Relaxed structures: Fm-3m CoSi2(111) on Fm-3m Au(111)

4 cells of CoSi2(111) on 7 of Au(111), with [01-1] along [2-31]; the film is strained by +2.5% and +2.5% in the plane and −1.4% along its normal. The learned potential PET-MAD placed the film on the substrate, for up to three pairs of terminations. DFT then relaxed up to 6 Å on each side of the interface, with the rest of the substrate held and the rest of the film rigid, and the same atoms of each slab alone.

The interface (35 Au, 16 Co and 32 Si atoms), relaxed in r2SCAN+rVV10:
83
Lattice="-1.4537 7.5535 0 -5.8147 -5.0357 0 0 0 35.84" pbc="T T F"
Au -5.813 -3.36 7.003
Au -4.359 -0.842 7.003
Au -1.452 -0.842 7.003
Au -5.813 1.676 7.003
Au -2.906 1.676 7.003
Au -4.359 4.194 7.003
Au -1.452 4.194 7.003
Au -4.361 -2.522 9.431
Au -5.814 -0.004 9.431
Au -2.907 -0.004 9.431
Au -4.361 2.514 9.431
Au -1.454 2.514 9.431
Au -2.907 5.032 9.431
Au -1.453 7.55 9.431
Au -5.815 -1.679 11.802
Au -2.907 -1.679 11.802
Au -4.361 0.839 11.802
Au -1.454 0.839 11.802
Au -5.815 3.357 11.802
Au -2.907 3.357 11.802
Au -1.454 5.875 11.802
Au -4.352 -0.837 14.131
Au -5.83 -3.37 14.191
Au -1.424 -0.853 14.19
Au -5.801 1.714 14.191
Au -2.881 1.697 14.154
Au -4.342 4.182 14.153
Au -1.457 4.206 14.153
Au -4.312 -2.543 16.475
Au -5.837 -0.011 16.474
Au -2.876 0.052 16.479
Au -4.304 2.425 16.622
Au -1.366 2.604 16.621
Au -2.998 5.061 16.622
Au -7.245 2.52 16.659
Si -2.879 3.366 18.576
Si -5.092 -2.975 18.69
Si -2.091 -0.42 18.687
Si -5.807 0.902 18.683
Co -6.515 -1.259 19.15
Co -3.611 1.278 19.151
Co -4.319 5.048 19.157
Co -7.238 2.528 19.319
Si -4.331 -0.828 19.918
Si -1.447 1.703 19.957
Si -5.035 2.961 19.96
Si -2.149 5.44 19.96
Si -6.509 -1.251 21.466
Si -3.604 1.271 21.467
Si -4.325 5.048 21.469
Si -7.235 2.528 21.558
Co -4.33 -0.833 22.19
Co -1.432 1.693 22.218
Co -5.045 2.947 22.219
Co -2.151 5.45 22.219
Si -5.055 -2.926 22.924
Si -2.157 -0.417 22.924
Si -5.779 0.838 22.924
Si -2.877 3.362 22.929
Si -4.327 -0.838 24.508
Si -1.42 1.68 24.508
Si -5.054 2.939 24.508
Si -2.147 5.457 24.508
Co -5.055 -2.939 25.225
Co -2.148 -0.421 25.225
Co -5.782 0.838 25.225
Co -2.874 3.356 25.225
Si -6.508 -1.257 25.954
Si -3.601 1.261 25.954
Si -7.235 2.52 25.954
Si -4.328 5.038 25.954
Si -5.048 -2.939 27.529
Si -2.14 -0.421 27.529
Si -5.775 0.838 27.529
Si -2.867 3.355 27.529
Co -6.5 -1.263 28.24
Co -3.592 1.255 28.24
Co -7.227 2.514 28.24
Co -4.319 5.032 28.24
Si -4.323 -0.842 28.83
Si -1.416 1.676 28.83
Si -5.05 2.935 28.83
Si -2.142 5.453 28.83

The strained slab of Fm-3m CoSi2(111) alone (16 Co and 32 Si atoms), relaxed in r2SCAN+rVV10:
48
Lattice="-1.4537 7.5535 0 -5.8147 -5.0357 0 0 0 24" pbc="T T F"
Si -5.053 -2.921 6.92
Si -2.146 -0.403 6.92
Si -5.78 0.855 6.92
Si -2.872 3.373 6.92
Co -6.506 -1.241 7.511
Co -3.598 1.277 7.511
Co -7.232 2.536 7.511
Co -4.325 5.054 7.511
Si -4.325 -0.822 8.199
Si -1.418 1.696 8.199
Si -5.052 2.955 8.199
Si -2.145 5.473 8.199
Si -6.505 -1.237 9.777
Si -3.597 1.281 9.777
Si -7.232 2.54 9.777
Si -4.324 5.058 9.777
Co -4.325 -0.821 10.502
Co -1.418 1.697 10.502
Co -5.052 2.956 10.502
Co -2.145 5.474 10.502
Si -5.052 -2.92 11.19
Si -2.145 -0.402 11.19
Si -5.779 0.856 11.19
Si -2.872 3.374 11.19
Si -4.324 -0.82 12.787
Si -1.417 1.698 12.787
Si -5.051 2.956 12.787
Si -2.144 5.474 12.787
Co -5.052 -2.921 13.504
Co -2.145 -0.403 13.504
Co -5.779 0.856 13.504
Co -2.872 3.373 13.504
Si -6.505 -1.239 14.233
Si -3.598 1.279 14.233
Si -7.232 2.538 14.233
Si -4.325 5.055 14.233
Si -5.045 -2.922 15.808
Si -2.138 -0.404 15.808
Si -5.772 0.855 15.808
Si -2.864 3.373 15.808
Co -6.497 -1.245 16.519
Co -3.59 1.273 16.519
Co -7.224 2.532 16.519
Co -4.316 5.049 16.519
Si -4.32 -0.824 17.109
Si -1.413 1.694 17.109
Si -5.047 2.953 17.109
Si -2.14 5.47 17.109
